Relaxed surfaces of Ga (Pnnm)

Miller indices refer to the conventional cell with roughly a = 6.2 Å, b = 6.5 Å, c = 2.8 Å. A slab's termination, or an adsorbate's site, needn't be the most stable one. Unless it was free, the lattice is the bulk crystal's, which may come from another functional.

A (100) slab (Ga18), relaxed in PBEsol with the first 8 atoms held:
18
Lattice="2.8404 0 0 0 6.4601 0 0 0 31.4321" pbc="T T F"
Ga 0 4.052 12.047
Ga 1.42 0.822 13.178
Ga 1.42 3.23 14.164
Ga 1.42 5.639 15.151
Ga 0 2.409 16.282
Ga 0 0 17.268
Ga 0 4.052 18.254
Ga 1.42 0.822 19.385
Ga 1.865 3.118 7.499
Ga 1.923 0.631 8.3
Ga 0.491 4.864 9.037
Ga 1.441 2.434 10.307
Ga 0.017 0.067 11.029
Ga 1.407 3.283 20.381
Ga 2.781 5.64 21.155
Ga 1.297 1.544 22.387
Ga 1.316 4.057 23.14
Ga 2.734 6.284 24.015

A (110) slab (Ga18), relaxed in PBEsol:
18
Lattice="2.8404 0 0 0 8.9593 0 0 0 27.0841" pbc="T T F"
Ga 0 6.832 7.585
Ga 0 4.284 8.214
Ga 1.42 2.03 8.832
Ga 1.42 8.375 9.37
Ga 1.42 5.75 10.152
Ga 0 3.432 11.133
Ga 0 0.792 11.254
Ga 1.42 6.538 12.611
Ga 1.42 4.123 13.542
Ga 0 8.602 13.542
Ga 1.42 1.708 14.473
Ga 0 7.453 15.83
Ga 0 4.813 15.951
Ga 1.42 2.495 16.932
Ga 1.42 8.83 17.714
Ga 1.42 6.216 18.252
Ga 0 3.961 18.87
Ga 0 1.413 19.499
